Relaxed point defects in FeGe2 (P4/mmm)

Each is one defect in a periodic cell, named by the atoms that it adds and removes. Nearby atoms may have rearranged, and its site needn't be the most stable one. Unless it was free, the lattice is the bulk crystal's, which may come from another functional.

One interstitial H atom (Fe12Ge24H, net moment 20.1 μB), relaxed in r2SCAN with the lattice free:
37
Lattice="5.8598 0 5.3737 5.8598 0 -5.3737 11.7196 8.7238 0" pbc="T T T"
Ge 7.267 1.498 -3.936
Ge 10.214 4.362 -3.95
Ge 13.211 4.362 -3.93
Ge 16.1 7.317 -3.928
Ge 10.22 4.362 -1.455
Ge 4.339 1.402 -1.407
Ge 7.301 1.426 -1.448
Ge 10.269 1.426 -1.448
Ge 13.223 4.362 -1.441
Ge 13.231 7.321 -1.407
Ge 16.059 7.321 -1.407
Ge 19.021 7.297 -1.448
Fe 8.785 0 -0.051
Fe 0.015 0 -0.006
Fe 5.836 0 -0.006
Fe 5.879 2.929 -0.022
Fe 8.785 2.866 0.003
Fe 11.691 2.929 -0.022
Fe 14.645 2.886 -0.015
Fe 11.691 5.794 -0.022
Fe 14.645 5.837 -0.015
Fe 17.599 5.794 -0.022
Fe 8.785 5.858 0.003
Fe 2.925 0 0.273
Ge 7.33 1.406 1.446
Ge 10.24 1.406 1.446
Ge 4.444 1.498 1.438
Ge 10.22 4.362 1.444
Ge 13.216 4.362 1.424
Ge 13.126 7.225 1.438
Ge 16.164 7.225 1.438
Ge 19.05 7.317 1.446
H 2.925 0 1.786
Ge 10.207 4.362 3.933
Ge 13.211 4.362 3.919
Ge 16.129 7.297 3.925
Ge 7.371 1.402 3.966
